Relaxed surfaces of Pd3AuNb2Te12 (C2/m)

Miller indices refer to the conventional cell with roughly a = 13.2 Å, b = 3.8 Å, c = 20.3 Å, beta = 109.0°. A slab's termination, or an adsorbate's site, needn't be the most stable one. Unless it was free, the lattice is the bulk crystal's, which may come from another functional.

A (10-1) slab (2 Au, 4 Nb, 6 Pd and 24 Te atoms), relaxed in r2SCAN+rVV10:
36
Lattice="3.7605 0 0 0 20.165 0 0 0 27.2804" pbc="T T F"
Te 0 15.267 7.533
Pd 0 12.738 8.257
Te 0 18.37 8.356
Te 0 10.131 8.504
Nb 1.88 16.446 9.346
Te 1.88 1.667 9.403
Te 0 4.441 9.523
Te 1.88 13.587 9.859
Au 1.88 10.069 10.393
Pd 0 20.151 10.385
Te 1.88 6.536 11.098
Te 0 15.799 11.392
Te 1.88 18.527 11.414
Nb 1.88 3.668 11.537
Te 0 1.714 12.445
Te 0 9.938 12.354
Pd 0 7.291 12.867
Te 0 4.705 13.441
Te 1.88 13.318 13.84
Pd 1.88 10.732 14.414
Te 1.88 16.309 14.835
Te 1.88 8.085 14.926
Nb 0 14.355 15.744
Te 1.88 2.224 15.889
Te 0 19.662 15.867
Te 0 11.488 16.182
Au 0 7.955 16.888
Pd 1.88 18.037 16.896
Te 0 4.436 17.421
Te 1.88 13.583 17.757
Nb 0 1.577 17.935
Te 0 16.356 17.877
Te 1.88 7.892 18.776
Te 1.88 19.819 18.924
Pd 1.88 5.285 19.023
Te 1.88 2.757 19.748

A (31-4) slab (4 Au, 8 Nb, 12 Pd and 48 Te atoms), relaxed in r2SCAN+rVV10:
72
Lattice="8.8264 0 0 2.4893 20.361 0 0 0 26.5463" pbc="T T F"
Te 4.612 0.108 7.647
Te 8.446 16.327 7.847
Te 4.339 4.555 8.375
Te 6.35 2.079 8.476
Te 1.784 12.731 8.922
Au 6.23 8.15 8.999
Te 1.335 3.739 9.117
Te 8.868 7.797 9.062
Te 3.603 8.562 9.11
Pd 2.333 6.176 9.178
Pd 10.021 10.189 9.157
Te 7.712 11.387 9.192
Te 5.655 14.148 9.423
Pd 7.576 18.388 9.363
Nb 3.671 2.151 9.455
Nb 8.415 14.193 9.521
Te 1.397 0.702 10.24
Te 5.25 17.314 10.253
Te 8.429 16.558 11.052
Te 7.325 20.342 11.151
Te 7.764 4.827 11.696
Au 3.73 9.191 11.724
Te 2.337 5.758 11.801
Pd 8.897 7.275 11.769
Nb 1.215 3.085 11.903
Te 4.099 3.138 11.944
Pd 7.413 11.085 11.901
Te 6.445 8.62 11.978
Te 3.273 15.239 12.019
Pd 5.025 19.341 11.995
Te 9.871 9.772 12.129
Te 5.051 12.463 12.091
Nb 6.107 15.205 12.054
Te 8.435 13.542 12.221
Te 7.684 1.831 12.822
Te 2.679 18.365 12.795
Te 6.035 17.542 13.725
Te 2.213 1.008 13.752
Te 5.284 5.831 14.325
Te 3.848 9.6 14.417
Te 1.619 4.133 14.528
Nb 7.612 4.168 14.492
Te 8.668 6.909 14.455
Pd 8.694 0.031 14.551
Pd 6.306 8.288 14.645
Te 7.274 10.753 14.569
Te 9.62 16.234 14.603
Nb 3.677 16.288 14.643
Te 2.556 13.615 14.745
Au 9.989 10.181 14.822
Pd 4.822 12.098 14.778
Te 5.955 14.546 14.851
Te 8.883 19.391 15.395
Te 5.29 2.814 15.495
Te 8.469 2.058 16.293
Te 3.495 18.671 16.307
Nb 5.304 5.18 17.025
Te 8.064 5.225 17.123
Nb 10.048 17.222 17.091
Pd 6.143 0.984 17.183
Te 6.007 7.986 17.354
Pd 3.698 9.183 17.389
Te 10.116 10.811 17.436
Pd 2.559 13.197 17.369
Te 3.558 15.633 17.429
Au 7.489 11.223 17.547
Te 4.851 11.575 17.485
Te 3.109 6.642 17.624
Te 7.369 17.293 18.071
Te 9.38 14.818 18.171
Te 5.273 3.046 18.699
Te 9.107 19.265 18.9

A (201) slab (2 Au, 4 Nb, 6 Pd and 24 Te atoms), relaxed in r2SCAN+rVV10 with the first 21 atoms held:
36
Lattice="3.7605 0 0 1.8802 23.7132 0 0 0 30.2038" pbc="T T F"
Te 3.76 10.702 12.131
Pd 3.76 8.019 12.363
Te 3.76 5.336 12.594
Te 3.76 16.393 12.868
Pd 1.88 18.279 13.289
Te 1.88 13.889 13.706
Te 3.76 20.311 13.867
Te 1.88 7.863 14.29
Te 3.76 2.811 14.461
Nb 1.88 4.959 14.72
Au 1.88 21.881 15.102
Nb 3.76 15.089 15.484
Te 1.88 17.237 15.743
Te 3.76 12.185 15.914
Te 3.76 23.45 16.337
Te 3.76 6.159 16.498
Pd 3.76 1.769 16.915
Te 1.88 3.655 17.336
Te 1.88 14.712 17.609
Pd 1.88 12.029 17.841
Te 1.88 9.346 18.073
Te 1.88 12.365 7.363
Pd 3.761 14.038 7.801
Te 3.76 9.697 8.287
Nb 1.88 11.03 9.977
Te 3.761 13.154 10.265
Te 1.88 8.156 10.433
Te 3.761 0.942 19.457
Te 1.88 6.768 19.642
Te 3.761 11.768 19.786
Nb 3.76 8.847 20.15
Au 1.88 2.398 20.686
Pd 1.88 5.41 22.001
Te 1.88 9.943 21.976
Te 3.76 3.453 22.341
Te 3.76 7.2 22.574

A (20-1) slab (4 Au, 8 Nb, 12 Pd and 48 Te atoms), relaxed in r2SCAN+rVV10:
72
Lattice="3.7605 0 0 0 38.2803 0 0 0 28.3542" pbc="T T F"
Au 0 27.99 7.72
Te 0 3.941 8.509
Te 1.88 22.928 8.452
Te 0 25.558 9.134
Te 1.88 29.247 9.247
Te 1.88 1.283 9.325
Te 1.88 6.463 9.294
Te 0 20.317 9.32
Te 0 10.072 9.357
Te 1.88 13.641 9.447
Te 1.88 16.77 9.417
Te 0 32.835 9.417
Te 0 35.987 9.383
Nb 0 22.95 10.594
Pd 1.88 26.879 10.567
Nb 1.88 3.886 10.66
Pd 0 7.762 10.729
Pd 0 0.018 10.785
Pd 1.88 11.335 10.834
Pd 1.88 19.085 10.815
Pd 0 30.549 10.824
Nb 0 15.23 10.931
Nb 1.88 34.435 10.884
Te 1.88 24.595 12.003
Te 0 5.476 12.121
Te 1.88 21.442 12.135
Te 0 2.335 12.165
Te 0 28.223 12.172
Te 1.88 9.085 12.309
Te 0 12.616 12.263
Te 0 17.844 12.281
Te 1.88 31.859 12.29
Te 1.88 37.044 12.251
Te 0 34.368 13.029
Te 1.88 15.197 13.074
Au 1.88 28.814 14.096
Au 0 9.618 14.258
Te 1.88 4.064 15.325
Te 0 23.235 15.28
Te 0 29.347 16.046
Te 0 1.388 16.103
Te 0 6.573 16.064
Te 1.88 20.588 16.074
Te 1.88 25.816 16.091
Te 1.88 10.209 16.182
Te 0 16.99 16.22
Te 1.88 32.957 16.233
Te 1.88 36.097 16.189
Te 0 13.838 16.351
Nb 1.88 23.202 17.423
Nb 0 3.997 17.47
Pd 1.88 7.883 17.53
Pd 0 19.347 17.54
Pd 0 27.097 17.521
Pd 1.88 0.134 17.569
Pd 1.88 30.671 17.625
Nb 0 34.546 17.694
Pd 0 11.553 17.787
Nb 1.88 15.482 17.761
Te 1.88 5.597 18.937
Te 0 21.662 18.938
Te 0 24.791 18.907
Te 1.88 2.445 18.971
Te 1.88 18.115 19.034
Te 1.88 28.36 18.997
Te 0 37.149 19.029
Te 0 9.185 19.108
Te 0 31.969 19.061
Te 1.88 12.874 19.22
Te 1.88 34.491 19.845
Te 0 15.504 19.902
Au 1.88 10.442 20.635

A (112) slab (4 Au, 8 Nb, 12 Pd and 48 Te atoms), relaxed in r2SCAN+rVV10:
72
Lattice="7.0444 0 0 2.0971 21.221 0 0 0 27.591" pbc="T T F"
Te 6.329 11.771 7.345
Te 5.17 3.321 7.547
Te 4.957 7.686 7.487
Te 8.557 20.303 7.487
Te 7.925 15.766 7.81
Te 1.355 0.979 7.972
Au 2.639 7.712 8.698
Pd 5.903 5.502 8.846
Pd 7.253 18.116 8.84
Pd 6.31 9.579 8.882
Nb 5.725 1.176 9.135
Nb 6.556 13.796 9.128
Te 5.361 16.399 9.44
Te 5.818 20.343 9.471
Te 7.381 7.376 9.988
Te 4.036 13.279 10.03
Te 7.6 11.437 10.237
Te 6.899 3.589 10.346
Te 4.378 10.183 10.679
Te 3.933 6.024 10.776
Te 3.642 2.038 10.903
Te 0.066 0.314 11.381
Te 7.953 18.44 11.373
Te 7.594 14.35 11.649
Pd 5.309 7.984 11.971
Pd 6.123 16.573 12.05
Pd 4.964 3.949 12.205
Au 1.57 6.149 12.152
Nb 5.671 12.276 12.205
Nb 6.586 20.867 12.243
Te 4.698 18.774 12.709
Te 4.344 14.795 12.98
Te 3.111 11.607 13.186
Te 6.598 9.839 13.377
Te 6.278 5.793 13.631
Te 5.735 1.847 13.703
Te 3.424 8.406 13.888
Te 2.882 4.461 13.96
Te 2.562 0.415 14.214
Te 8.146 19.868 14.405
Te 6.913 16.68 14.611
Te 6.558 12.7 14.882
Nb 4.671 10.608 15.348
Au 0.545 4.105 15.439
Pd 4.195 6.305 15.386
Nb 5.586 19.199 15.386
Pd 5.133 14.902 15.541
Pd 3.851 2.27 15.62
Te 3.663 17.125 15.942
Te 2.049 9.939 16.21
Te 3.304 13.034 16.218
Te 5.517 8.215 16.688
Te 5.227 4.229 16.815
Te 4.782 0.071 16.912
Te 2.261 6.665 17.245
Te 3.657 20.038 17.354
Te 1.779 2.878 17.603
Te 7.221 18.195 17.561
Te 5.439 11.132 18.12
Te 5.895 15.075 18.151
Nb 3.434 9.077 18.456
Nb 4.701 17.679 18.463
Pd 2.849 0.674 18.709
Pd 3.256 4.752 18.745
Pd 4.004 13.359 18.751
Au 6.521 2.542 18.893
Te 7.804 9.275 19.619
Te 3.332 15.709 19.781
Te 3.99 6.933 20.044
Te 4.202 2.568 20.104
Te 2.7 11.171 20.104
Te 4.928 19.704 20.246
